Relaxed structures from a DFT study of Ni on Si's site at the Si core of the basal 30° Shockley partial in SiC (P63mc)

They can include metastable forms and reference structures, such as a clean host or a free molecule. Learned potentials proposed many of the starting structures, and made any amorphous part.

The defect in the dipole's cell (C448NiSi447), relaxed in r2SCAN:
896
Lattice="19.1785 -20.1684 -0.681 18.2296 20.1684 0.7312 0 0 12.3107" pbc="T T T"
C 20.702 -0.311 0.024
C 25.896 -0.247 0.037
Si 11.867 0.265 0.049
Si 17.142 0.311 0.039
Si 20.814 -2.199 0.143
C 15.393 -0.33 0.092
C 17.276 -17.956 0.183
Si 20.838 -17.332 0.189
C 20.89 -15.441 0.244
C 20.895 -5.352 0.247
Si 19.103 -4.728 0.234
C 19.049 -2.834 0.165
C 24.434 -2.786 0.202
Si 15.489 -2.22 0.197
Si 26.223 -2.12 0.243
C 15.557 -15.433 0.278
Si 19.116 -14.808 0.253
C 19.143 -12.912 0.287
C 24.503 -12.925 0.312
Si 15.587 -12.288 0.321
Si 20.927 -12.288 0.289
C 15.593 -10.404 0.323
C 20.933 -10.396 0.302
Si 17.37 -9.772 0.301
Si 22.714 -9.76 0.324
C 17.361 -7.879 0.286
C 22.706 -7.859 0.319
Si 15.582 -7.262 0.3
Si 20.918 -7.243 0.286
C 15.561 -5.377 0.274
Si 13.78 -4.758 0.313
Si 24.475 -4.688 0.285
C 13.74 -2.864 0.278
Si 10.249 -2.32 0.338
C 13.809 -12.904 0.361
C 10.258 -10.398 0.427
C 26.288 -10.4 0.384
Si 12.037 -9.779 0.375
Si 28.071 -9.764 0.449
C 12.033 -7.896 0.357
Si 10.253 -7.289 0.418
Si 26.284 -7.207 0.392
C 10.249 -5.417 0.422
C 26.28 -5.295 0.362
C 28.066 -7.851 0.474
Si 8.479 -4.788 0.495
Si 29.89 -4.687 0.533
C 8.486 -2.909 0.534
C 31.669 -5.342 0.589
C 29.931 -2.784 0.586
Si 4.999 -2.223 0.647
Si 8.667 0.247 0.591
C 3.22 -2.846 0.661
Si 31.749 -2.177 0.677
C 5.075 -0.328 0.746
C 31.879 -0.288 0.825
Si 3.327 0.312 0.772
Si 35.425 0.322 0.828
Si 30.129 0.376 0.843
C 3.428 2.203 0.869
Si 7.051 2.788 0.936
C 8.848 2.115 0.989
C 30.234 2.256 1.016
Si 33.747 2.846 0.95
C 7.091 4.686 0.994
Si 5.304 5.34 0.961
Si 7.112 7.863 1.039
Si 28.503 2.936 1.129
Si 10.698 5.298 1.122
Si 32.023 5.375 1.062
C 10.69 7.214 1.123
C 28.491 4.803 1.161
Si 26.714 5.405 1.244
C 26.711 7.285 1.235
Si 12.472 7.855 1.206
Si 28.489 7.896 1.172
C 12.464 9.757 1.214
Si 24.927 10.394 1.228
C 24.929 12.276 1.223
Si 12.47 12.929 1.244
C 24.971 2.253 1.339
C 12.497 4.685 1.26
C 23.177 4.753 1.331
Si 16.076 5.351 1.331
Si 21.401 5.374 1.349
C 16.052 7.247 1.285
C 21.383 7.264 1.313
Si 17.827 7.877 1.306
Si 23.155 7.891 1.287
C 17.817 9.766 1.293
C 23.15 9.771 1.266
Si 14.248 10.393 1.26
Si 19.597 10.399 1.293
C 14.251 12.295 1.278
C 19.603 12.292 1.298
Si 17.827 12.916 1.306
Si 23.159 12.906 1.269
C 17.852 14.805 1.335
C 23.174 14.789 1.299
Si 16.081 15.44 1.332
Si 21.41 15.43 1.334
C 14.339 2.19 1.427
C 19.702 2.216 1.439
Si 12.524 2.786 1.356
Si 17.915 2.837 1.435
Si 23.208 2.869 1.388
C 17.864 4.727 1.364
C 16.133 17.335 1.391
Si 17.923 17.964 1.41
Si 19.8 0.321 1.549
Si 25.012 0.361 1.501
C 18.006 19.859 1.488
C 18.054 -0.322 1.584
C 23.298 -0.298 1.573
Si 14.45 0.298 1.605
C 19.935 -17.958 1.713
Si 18.172 -17.327 1.73
C 16.391 -2.847 1.736
C 21.722 -2.824 1.706
Si 18.146 -2.21 1.693
Si 23.489 -2.178 1.708
C 12.661 -0.352 1.697
C 18.219 -15.438 1.786
Si 16.451 -14.804 1.816
Si 21.795 -14.814 1.793
C 21.82 -12.914 1.825
Si 18.254 -12.289 1.831
Si 23.607 -12.292 1.849
C 18.261 -10.401 1.839
Si 20.039 -9.767 1.838
C 14.694 -7.882 1.848
C 20.03 -7.871 1.827
Si 18.247 -7.253 1.818
C 18.224 -5.365 1.784
C 23.58 -5.331 1.824
Si 16.439 -4.74 1.796
Si 21.778 -4.718 1.782
C 27.197 -2.731 1.837
Si 12.827 -2.235 1.81
C 16.474 -12.912 1.85
Si 12.925 -12.279 1.91
C 12.927 -10.401 1.905
C 23.61 -10.394 1.869
Si 14.702 -9.773 1.866
Si 25.394 -9.757 1.913
C 25.387 -7.845 1.921
Si 12.913 -7.269 1.884
Si 23.597 -7.228 1.863
C 12.893 -5.382 1.868
Si 11.113 -4.761 1.944
Si 27.186 -4.658 1.911
Si 9.365 -9.78 1.974
C 9.362 -7.903 1.962
Si 7.589 -7.28 2.022
Si 28.965 -7.219 2.03
C 7.598 -5.404 2.045
C 28.973 -5.312 2.044
C 11.066 -2.834 1.951
Si 5.838 -4.752 2.103
Si 7.665 -2.261 2.116
Si 29.033 -2.157 2.12
Si 32.579 -4.716 2.15
C 5.876 -2.858 2.161
C 32.629 -2.82 2.213
Si 2.349 -2.209 2.211
C 7.827 -0.369 2.194
Si 34.431 -2.198 2.255
C 2.422 -0.314 2.288
Si 0.67 0.319 2.309
Si 6.027 0.287 2.274
Si 27.549 0.533 2.335
C 29.198 -0.271 2.371
C 34.521 -0.304 2.354
Si 32.761 0.333 2.38
C 6.127 2.175 2.442
Si 4.346 2.821 2.425
C 32.855 2.222 2.486
C 4.396 4.714 2.484
Si 9.781 2.728 2.62
Si 31.106 2.866 2.552
C 9.792 4.647 2.625
C 31.132 4.752 2.609
Si 8.001 5.311 2.558
C 8.008 7.224 2.583
C 27.599 2.334 2.679
Si 29.373 5.406 2.689
C 29.377 7.285 2.701
Si 9.793 7.852 2.652
C 9.787 9.758 2.678
Si 11.569 10.396 2.744
Si 25.834 2.917 2.833
C 25.825 4.786 2.805
Si 13.395 5.33 2.801
C 13.375 7.233 2.76
C 24.043 7.279 2.825
Si 15.154 7.868 2.811
Si 20.493 7.884 2.849
Si 25.819 7.897 2.779
C 15.143 9.761 2.806
C 20.486 9.77 2.831
C 25.816 9.771 2.759
Si 16.925 10.396 2.829
Si 22.263 10.399 2.81
C 11.568 12.305 2.768
C 16.931 12.293 2.84
C 22.268 12.288 2.811
Si 15.151 12.918 2.827
Si 20.496 12.914 2.838
C 11.607 2.136 2.898
C 22.344 2.231 2.949
C 15.19 4.714 2.871
C 20.524 4.737 2.901
Si 18.743 5.362 2.895
Si 24.052 5.395 2.852
C 18.72 7.256 2.853
C 15.176 14.811 2.855
C 20.517 14.8 2.867
Si 18.749 15.436 2.883
C 18.796 17.33 2.939
C 26.024 -0.255 3.033
C 17.035 2.206 2.984
Si 15.238 2.824 2.955
Si 20.569 2.849 2.966
C 15.401 -0.335 3.137
C 20.68 -0.312 3.115
Si 17.146 0.31 3.098
Si 22.418 0.337 3.08
C 19.044 -2.835 3.247
Si 20.806 -2.199 3.225
C 17.275 -17.955 3.259
Si 20.84 -17.332 3.264
C 20.891 -15.441 3.321
Si 19.117 -14.807 3.33
C 15.562 -5.377 3.349
C 20.893 -5.354 3.327
Si 19.101 -4.729 3.313
C 13.741 -2.868 3.335
C 24.438 -2.79 3.277
Si 15.489 -2.223 3.263
Si 26.223 -2.127 3.303
Si 11.791 0.254 3.298
C 15.557 -15.432 3.354
C 13.809 -12.903 3.438
C 19.143 -12.912 3.364
C 24.501 -12.922 3.39
Si 15.587 -12.287 3.397
Si 20.927 -12.288 3.366
C 15.593 -10.404 3.398
C 20.933 -10.397 3.38
Si 17.37 -9.772 3.378
Si 22.714 -9.762 3.401
C 12.033 -7.896 3.434
C 17.362 -7.879 3.362
C 22.705 -7.86 3.397
Si 15.582 -7.262 3.377
Si 20.917 -7.244 3.365
C 26.278 -5.3 3.44
Si 13.781 -4.76 3.386
Si 24.474 -4.691 3.364
C 10.257 -10.395 3.504
C 26.288 -10.401 3.462
Si 12.037 -9.778 3.451
Si 28.071 -9.765 3.527
Si 10.252 -7.291 3.486
Si 26.284 -7.211 3.471
C 10.247 -5.419 3.492
C 28.067 -7.851 3.551
Si 8.476 -4.793 3.584
Si 29.889 -4.691 3.616
C 8.474 -2.919 3.645
Si 10.228 -2.318 3.598
C 31.668 -5.344 3.667
C 3.221 -2.845 3.733
C 29.926 -2.788 3.673
Si 5 -2.223 3.716
Si 31.741 -2.183 3.755
C 5.085 -0.327 3.789
Si 3.332 0.312 3.829
Si 8.594 0.262 3.84
C 31.832 -0.288 3.899
Si 35.425 0.323 3.901
C 3.431 2.202 3.943
Si 30.07 0.366 3.964
Si 7.037 2.803 4.021
Si 33.746 2.848 4.026
Si 5.301 5.344 4.04
C 8.813 2.138 4.085
C 30.199 2.244 4.087
C 7.083 4.696 4.073
Si 32.023 5.376 4.139
Si 7.112 7.863 4.117
C 10.218 -0.508 4.161
Si 28.465 2.909 4.216
C 28.48 4.786 4.236
Si 10.7 5.298 4.197
C 10.69 7.214 4.199
Si 28.487 7.9 4.249
C 12.503 4.689 4.331
Si 26.71 5.41 4.323
C 26.71 7.289 4.312
Si 12.473 7.855 4.283
C 12.464 9.756 4.292
C 23.15 9.774 4.345
Si 14.248 10.393 4.338
Si 24.927 10.396 4.305
C 24.93 12.278 4.3
Si 12.47 12.928 4.321
Si 23.159 12.906 4.345
C 24.991 2.26 4.405
Si 12.537 2.797 4.428
C 17.862 4.726 4.442
C 23.18 4.753 4.408
Si 16.075 5.349 4.409
Si 21.402 5.373 4.427
C 16.051 7.246 4.363
C 21.383 7.265 4.391
Si 17.827 7.877 4.384
Si 23.154 7.894 4.365
C 17.817 9.766 4.37
Si 19.597 10.399 4.371
C 14.251 12.294 4.356
C 19.603 12.292 4.376
Si 17.827 12.916 4.384
C 17.852 14.805 4.413
C 23.174 14.79 4.372
Si 16.081 15.44 4.409
Si 21.411 15.43 4.409
Si 25.096 0.371 4.536
C 14.356 2.191 4.5
C 19.698 2.216 4.521
Si 17.911 2.836 4.515
Si 23.217 2.867 4.462
C 16.133 17.335 4.466
Si 17.923 17.964 4.487
C 23.351 -0.289 4.613
Si 19.786 0.32 4.633
C 18.005 19.86 4.566
C 18.034 -0.321 4.668
Si 14.536 0.297 4.668
C 19.939 -17.959 4.789
Si 18.174 -17.328 4.805
C 16.379 -2.844 4.816
C 21.728 -2.82 4.781
Si 18.139 -2.21 4.772
Si 23.498 -2.174 4.778
C 12.846 -0.368 4.754
C 18.22 -15.438 4.863
Si 16.451 -14.803 4.893
Si 21.792 -14.81 4.871
C 16.473 -12.91 4.928
C 21.819 -12.912 4.904
Si 18.254 -12.288 4.909
Si 23.607 -12.292 4.927
C 18.26 -10.4 4.916
C 23.61 -10.394 4.947
Si 14.707 -9.778 4.943
Si 20.039 -9.767 4.916
C 14.705 -7.895 4.925
C 20.029 -7.871 4.905
Si 18.245 -7.253 4.897
Si 23.597 -7.23 4.941
C 12.927 -5.421 4.946
C 18.22 -5.364 4.863
C 23.58 -5.335 4.901
Si 16.434 -4.738 4.874
Si 21.78 -4.716 4.859
C 27.191 -2.731 4.908
Si 12.872 -2.262 4.884
Si 12.925 -12.277 4.987
C 12.928 -10.399 4.982
Si 25.394 -9.758 4.992
C 9.365 -7.896 5.041
C 25.388 -7.846 5
Si 12.929 -7.289 4.961
Si 11.153 -4.84 5.019
Si 27.185 -4.657 4.987
C 11.166 -3.011 5.021
Si 9.366 -9.776 5.053
Si 7.588 -7.282 5.101
Si 28.965 -7.221 5.108
C 7.59 -5.409 5.125
C 28.972 -5.315 5.123
Si 5.829 -4.758 5.182
Si 32.581 -4.719 5.227
C 5.844 -2.872 5.24
Si 7.602 -2.253 5.198
Si 29.017 -2.144 5.211
C 32.634 -2.823 5.285
Si 2.356 -2.209 5.288
Si 34.433 -2.199 5.329
C 7.615 -0.359 5.294
C 2.442 -0.314 5.363
C 34.522 -0.304 5.42
Si 0.68 0.318 5.383
Si 5.93 0.303 5.366
Si 32.765 0.334 5.443
C 29.151 -0.256 5.486
C 6.103 2.189 5.522
Si 4.336 2.832 5.505
C 32.848 2.223 5.555
Si 31.096 2.865 5.623
C 4.39 4.722 5.562
Si 8.003 5.312 5.635
Si 9.8 2.741 5.687
C 9.797 4.654 5.702
C 31.128 4.751 5.68
C 8.008 7.224 5.662
Si 9.793 7.851 5.73
C 27.587 2.365 5.775
Si 29.371 5.411 5.757
C 13.373 7.231 5.839
C 29.377 7.288 5.774
C 9.787 9.758 5.756
C 25.817 9.775 5.837
Si 11.569 10.396 5.821
C 11.569 12.304 5.846
C 10.244 -0.517 5.9
Si 25.835 2.926 5.912
C 25.821 4.794 5.884
Si 13.393 5.327 5.882
Si 24.051 5.398 5.93
C 18.721 7.255 5.93
C 24.042 7.282 5.903
Si 15.153 7.867 5.889
Si 20.494 7.884 5.927
Si 25.819 7.9 5.857
C 15.143 9.76 5.883
C 20.486 9.77 5.909
Si 16.925 10.395 5.906
Si 22.263 10.401 5.889
C 16.931 12.292 5.918
C 22.269 12.29 5.888
Si 15.152 12.917 5.904
Si 20.496 12.914 5.915
C 15.178 14.809 5.932
C 20.519 14.802 5.944
C 11.637 2.154 5.958
C 22.357 2.23 6.024
Si 15.234 2.824 6.037
Si 20.576 2.847 6.042
C 15.189 4.714 5.952
C 20.528 4.736 5.979
Si 18.745 5.361 5.973
Si 18.751 15.436 5.96
C 18.8 17.331 6.015
C 25.94 -0.287 6.076
Si 22.453 0.336 6.14
Si 27.584 0.549 6.149
C 17.033 2.207 6.067
C 15.392 -0.33 6.25
C 20.704 -0.311 6.183
Si 11.867 0.265 6.205
Si 17.142 0.311 6.198
C 17.275 -17.955 6.332
Si 20.838 -17.332 6.344
C 19.048 -2.834 6.322
Si 20.813 -2.199 6.3
C 15.556 -15.432 6.429
C 20.89 -15.441 6.399
Si 19.116 -14.808 6.408
C 19.143 -12.912 6.442
Si 20.927 -12.288 6.444
C 17.362 -7.879 6.442
Si 20.918 -7.243 6.443
C 15.561 -5.377 6.43
C 20.895 -5.353 6.404
Si 19.103 -4.729 6.39
Si 24.47 -4.695 6.441
C 13.74 -2.864 6.434
C 24.428 -2.8 6.353
Si 15.489 -2.22 6.354
Si 26.204 -2.138 6.368
C 13.807 -12.903 6.514
C 24.503 -12.925 6.468
Si 15.587 -12.288 6.476
C 15.593 -10.404 6.479
C 20.933 -10.397 6.458
C 26.288 -10.4 6.54
Si 12.037 -9.778 6.53
Si 17.37 -9.772 6.457
Si 22.714 -9.761 6.48
C 12.033 -7.896 6.512
C 22.706 -7.86 6.476
Si 15.582 -7.262 6.455
Si 26.284 -7.209 6.549
C 26.279 -5.297 6.519
Si 13.78 -4.758 6.469
Si 10.249 -2.32 6.493
C 10.258 -10.398 6.582
Si 28.071 -9.765 6.605
C 28.067 -7.851 6.63
Si 10.253 -7.289 6.573
C 10.249 -5.417 6.577
C 31.672 -5.347 6.744
Si 8.479 -4.788 6.651
Si 29.895 -4.694 6.691
C 8.486 -2.909 6.69
C 29.94 -2.797 6.743
Si 8.667 0.247 6.747
C 3.22 -2.846 6.816
Si 4.999 -2.223 6.803
Si 31.755 -2.188 6.829
C 5.075 -0.328 6.901
Si 3.327 0.312 6.927
C 31.886 -0.294 6.967
Si 30.149 0.349 7.035
Si 35.427 0.323 6.973
C 3.428 2.203 7.024
C 8.848 2.115 7.144
Si 7.051 2.788 7.091
Si 33.746 2.848 7.099
C 7.091 4.686 7.149
Si 5.304 5.34 7.117
C 30.208 2.245 7.163
Si 32.021 5.376 7.214
Si 7.112 7.863 7.195
Si 28.483 2.965 7.294
C 28.492 4.821 7.316
Si 10.698 5.298 7.278
C 10.69 7.214 7.279
Si 28.489 7.896 7.328
C 12.497 4.685 7.415
Si 26.712 5.415 7.401
C 16.052 7.247 7.44
C 26.709 7.292 7.39
Si 12.472 7.855 7.361
Si 23.155 7.894 7.444
C 12.464 9.756 7.37
C 17.818 9.766 7.448
C 23.15 9.773 7.423
Si 14.248 10.392 7.416
Si 19.597 10.398 7.449
Si 24.927 10.394 7.385
C 14.253 12.293 7.434
C 24.929 12.276 7.379
Si 12.472 12.927 7.399
Si 23.159 12.906 7.425
C 25 2.25 7.487
Si 12.523 2.787 7.512
Si 23.224 2.863 7.543
C 17.865 4.726 7.52
C 23.183 4.751 7.486
Si 16.077 5.35 7.487
Si 21.405 5.371 7.506
C 21.384 7.263 7.469
Si 17.828 7.876 7.462
C 19.603 12.292 7.454
Si 17.827 12.916 7.461
C 17.853 14.805 7.489
C 23.174 14.789 7.454
Si 16.081 15.44 7.486
Si 21.41 15.43 7.489
C 16.133 17.335 7.542
Si 25.077 0.353 7.628
C 14.339 2.19 7.583
C 19.705 2.216 7.596
Si 17.917 2.837 7.591
Si 17.924 17.964 7.562
C 18.007 19.86 7.637
C 18.059 -0.321 7.742
C 23.345 -0.297 7.707
Si 19.807 0.321 7.707
Si 18.148 -2.21 7.849
Si 14.45 0.298 7.762
C 19.934 -17.959 7.867
Si 18.171 -17.328 7.883
C 18.218 -15.438 7.941
Si 21.794 -14.814 7.948
C 18.224 -5.364 7.94
Si 21.78 -4.716 7.937
C 16.392 -2.846 7.893
C 21.728 -2.821 7.861
Si 23.5 -2.181 7.86
C 12.661 -0.352 7.853
Si 16.45 -14.804 7.97
C 16.473 -12.912 8.005
C 21.82 -12.914 7.981
Si 18.253 -12.289 7.986
Si 23.608 -12.292 8.004
C 18.261 -10.401 7.994
C 23.611 -10.394 8.025
Si 14.702 -9.773 8.021
Si 20.039 -9.767 7.994
C 14.694 -7.882 8.003
C 20.03 -7.871 7.983
Si 12.913 -7.269 8.039
Si 18.247 -7.252 7.974
Si 23.597 -7.228 8.02
C 12.893 -5.382 8.024
C 23.581 -5.332 7.982
Si 16.44 -4.74 7.951
C 27.207 -2.714 7.982
Si 12.827 -2.235 7.965
Si 12.925 -12.279 8.066
C 12.928 -10.401 8.06
Si 9.365 -9.781 8.13
Si 25.394 -9.757 8.07
C 9.362 -7.904 8.117
C 25.388 -7.844 8.078
Si 11.113 -4.761 8.1
Si 27.191 -4.649 8.063
C 11.066 -2.834 8.107
Si 7.59 -7.28 8.178
Si 28.966 -7.219 8.186
C 7.598 -5.404 8.2
C 28.975 -5.312 8.201
Si 5.838 -4.752 8.259
Si 32.582 -4.719 8.306
C 5.876 -2.858 8.316
Si 7.665 -2.261 8.271
Si 29.059 -2.152 8.285
C 7.827 -0.369 8.35
C 32.636 -2.824 8.366
Si 2.348 -2.209 8.366
Si 34.436 -2.199 8.408
C 2.421 -0.314 8.443
Si 6.026 0.287 8.43
C 34.54 -0.305 8.498
Si 0.669 0.319 8.462
Si 32.789 0.333 8.525
Si 27.652 0.543 8.521
C 29.299 -0.289 8.579
C 6.127 2.175 8.597
C 32.859 2.223 8.63
Si 4.346 2.82 8.581
C 4.396 4.714 8.639
Si 31.108 2.868 8.7
Si 8.001 5.311 8.713
C 8.008 7.224 8.739
Si 9.781 2.728 8.775
C 9.791 4.647 8.78
C 31.132 4.753 8.758
Si 29.373 5.406 8.848
Si 9.793 7.852 8.807
C 9.787 9.759 8.834
C 27.63 2.362 8.86
C 13.375 7.233 8.916
C 29.377 7.286 8.859
Si 25.82 7.895 8.937
C 25.817 9.77 8.916
Si 11.569 10.396 8.899
C 11.569 12.304 8.924
Si 25.861 2.912 8.994
C 15.19 4.714 9.026
C 25.831 4.784 8.96
Si 13.395 5.33 8.956
Si 24.057 5.392 9.008
C 18.721 7.255 9.008
C 24.045 7.277 8.981
Si 15.154 7.868 8.967
Si 20.494 7.883 9.005
C 15.143 9.761 8.961
C 20.486 9.769 8.986
Si 16.925 10.395 8.984
Si 22.263 10.399 8.967
C 16.932 12.292 8.995
C 22.268 12.288 8.967
Si 15.153 12.917 8.982
Si 20.496 12.914 8.993
C 15.179 14.809 9.011
C 20.517 14.801 9.022
Si 18.749 15.436 9.038
C 11.606 2.136 9.054
C 17.036 2.206 9.138
C 22.359 2.229 9.102
Si 15.238 2.825 9.11
Si 20.578 2.846 9.12
C 20.528 4.735 9.057
Si 18.746 5.361 9.051
C 18.795 17.33 9.093
C 26.07 -0.242 9.186
Si 22.456 0.336 9.229
C 15.402 -0.334 9.293
C 20.705 -0.31 9.267
Si 17.148 0.311 9.253
C 17.277 -17.956 9.413
Si 20.839 -17.333 9.419
C 19.05 -2.833 9.402
C 24.449 -2.783 9.429
Si 15.49 -2.223 9.418
Si 20.815 -2.198 9.381
C 15.558 -15.433 9.508
C 20.89 -15.441 9.476
Si 19.116 -14.808 9.486
C 19.143 -12.913 9.52
C 24.501 -12.922 9.545
Si 20.927 -12.288 9.521
C 20.933 -10.397 9.535
Si 17.37 -9.772 9.534
C 17.362 -7.879 9.518
Si 15.582 -7.262 9.533
Si 20.918 -7.243 9.521
C 15.562 -5.377 9.504
C 20.895 -5.352 9.483
Si 13.782 -4.76 9.541
Si 19.103 -4.728 9.469
Si 24.479 -4.684 9.517
C 13.741 -2.868 9.491
Si 26.238 -2.111 9.452
Si 11.791 0.254 9.453
C 13.809 -12.904 9.593
Si 15.587 -12.288 9.552
C 15.593 -10.404 9.553
C 26.289 -10.4 9.617
Si 12.037 -9.779 9.606
Si 22.714 -9.761 9.557
C 12.033 -7.896 9.589
C 22.706 -7.86 9.554
Si 10.252 -7.291 9.641
Si 26.286 -7.205 9.626
C 10.247 -5.42 9.648
C 26.284 -5.29 9.596
C 10.257 -10.397 9.661
Si 28.071 -9.764 9.682
C 28.067 -7.85 9.707
Si 8.476 -4.794 9.739
C 31.672 -5.345 9.823
Si 29.893 -4.692 9.774
C 8.474 -2.92 9.801
C 29.94 -2.795 9.832
Si 10.228 -2.318 9.753
C 3.22 -2.845 9.888
Si 5 -2.223 9.872
Si 31.759 -2.18 9.911
C 5.084 -0.327 9.944
C 31.914 -0.292 10.046
Si 3.33 0.312 9.984
Si 8.594 0.262 9.996
Si 35.429 0.322 10.058
Si 30.172 0.358 10.109
C 3.43 2.202 10.098
C 8.812 2.138 10.24
C 30.239 2.246 10.239
Si 7.037 2.803 10.176
Si 33.748 2.847 10.179
C 7.083 4.696 10.229
Si 5.301 5.345 10.195
C 10.218 -0.508 10.316
Si 32.024 5.376 10.293
Si 7.112 7.863 10.272
Si 28.498 2.886 10.388
C 28.49 4.78 10.404
Si 10.7 5.298 10.352
C 10.69 7.214 10.355
Si 12.473 7.855 10.438
Si 28.488 7.897 10.407
C 12.464 9.756 10.448
C 12.503 4.689 10.486
Si 26.718 5.396 10.482
C 16.051 7.246 10.518
C 21.385 7.263 10.547
C 26.712 7.281 10.469
Si 17.827 7.876 10.54
Si 23.157 7.89 10.522
C 17.817 9.766 10.526
C 23.151 9.771 10.501
Si 14.248 10.392 10.493
Si 19.597 10.398 10.526
Si 24.928 10.394 10.462
C 14.252 12.294 10.511
C 19.603 12.292 10.532
C 24.93 12.277 10.455
Si 12.472 12.928 10.477
Si 17.827 12.916 10.539
Si 23.159 12.906 10.5
C 23.174 14.79 10.527
C 25.003 2.261 10.562
Si 12.537 2.797 10.583
Si 23.228 2.863 10.619
C 17.863 4.725 10.597
C 23.184 4.749 10.563
Si 16.075 5.349 10.564
Si 21.406 5.371 10.583
C 17.853 14.805 10.568
Si 16.081 15.44 10.565
Si 21.41 15.43 10.564
C 16.133 17.335 10.623
Si 17.924 17.964 10.643
Si 25.148 0.385 10.715
C 14.356 2.191 10.655
C 19.701 2.215 10.673
Si 17.913 2.835 10.668
C 18.008 19.859 10.721
C 18.039 -0.32 10.82
C 23.382 -0.285 10.776
Si 14.535 0.297 10.823
Si 19.795 0.32 10.783
C 19.938 -17.96 10.946
C 21.736 -2.817 10.937
Si 18.141 -2.209 10.927
Si 23.51 -2.168 10.933
C 12.846 -0.367 10.909
Si 18.172 -17.329 10.963
C 18.219 -15.439 11.019
Si 16.45 -14.805 11.049
Si 21.791 -14.81 11.026
C 18.221 -5.364 11.018
Si 16.435 -4.738 11.029
Si 21.784 -4.713 11.014
C 16.381 -2.843 10.971
Si 12.872 -2.262 11.039
C 16.473 -12.911 11.083
C 21.819 -12.912 11.059
Si 12.925 -12.279 11.143
Si 18.253 -12.289 11.064
Si 23.607 -12.292 11.083
C 12.928 -10.401 11.138
C 18.26 -10.401 11.072
C 23.611 -10.394 11.103
Si 14.707 -9.779 11.099
Si 20.039 -9.767 11.071
Si 25.394 -9.756 11.147
C 14.705 -7.895 11.08
C 20.029 -7.871 11.06
Si 12.929 -7.289 11.117
Si 18.245 -7.252 11.052
Si 23.598 -7.226 11.096
C 12.927 -5.421 11.101
C 23.584 -5.329 11.056
Si 27.189 -4.643 11.145
C 27.194 -2.706 11.072
Si 9.366 -9.777 11.208
C 9.365 -7.896 11.196
C 25.389 -7.843 11.154
Si 11.153 -4.84 11.174
C 11.166 -3.011 11.176
Si 7.588 -7.282 11.256
Si 28.964 -7.219 11.264
C 7.59 -5.409 11.28
C 28.971 -5.313 11.279
Si 5.829 -4.758 11.337
Si 32.582 -4.717 11.384
C 5.843 -2.871 11.396
C 32.636 -2.822 11.447
Si 7.602 -2.253 11.353
Si 2.355 -2.209 11.444
Si 29.029 -2.11 11.35
C 7.615 -0.359 11.45
Si 34.435 -2.198 11.489
C 2.441 -0.314 11.52
Si 0.678 0.318 11.541
Si 5.929 0.303 11.521
C 34.536 -0.305 11.586
C 29.301 -0.226 11.593
Si 32.782 0.332 11.61
C 6.102 2.189 11.678
C 32.862 2.222 11.715
Si 4.335 2.832 11.661
C 4.39 4.722 11.717
Si 9.8 2.741 11.842
Si 31.114 2.869 11.78
C 31.135 4.754 11.838
Si 8.003 5.312 11.79
C 8.009 7.224 11.817
C 27.628 2.316 11.947
C 9.797 4.654 11.857
Si 29.375 5.407 11.917
C 29.379 7.286 11.933
Si 9.793 7.851 11.885
C 9.787 9.758 11.911
C 25.835 4.767 12.042
Si 13.393 5.327 12.037
C 13.373 7.231 11.995
Si 15.153 7.867 12.045
Si 25.821 7.895 12.012
C 15.143 9.761 12.039
C 25.818 9.771 11.992
Si 11.569 10.396 11.977
Si 22.263 10.4 12.044
C 11.568 12.305 12.001
C 22.269 12.289 12.044
C 10.244 -0.517 12.055
C 11.637 2.154 12.113
Si 25.856 2.876 12.081
C 15.188 4.714 12.107
C 20.527 4.735 12.133
Si 18.745 5.361 12.127
Si 24.059 5.385 12.086
C 18.721 7.255 12.086
C 24.047 7.273 12.059
Si 20.494 7.884 12.082
C 20.486 9.77 12.064
Si 16.925 10.395 12.062
C 16.931 12.292 12.073
Si 15.152 12.918 12.06
Si 20.496 12.914 12.071
C 15.178 14.81 12.089
C 20.518 14.802 12.1
Si 18.75 15.437 12.116
Ni 27.628 0.401 12.236
C 17.033 2.206 12.22
C 22.354 2.229 12.177
Si 15.234 2.823 12.191
Si 20.575 2.847 12.195
C 18.799 17.331 12.172
Si 22.452 0.336 12.295
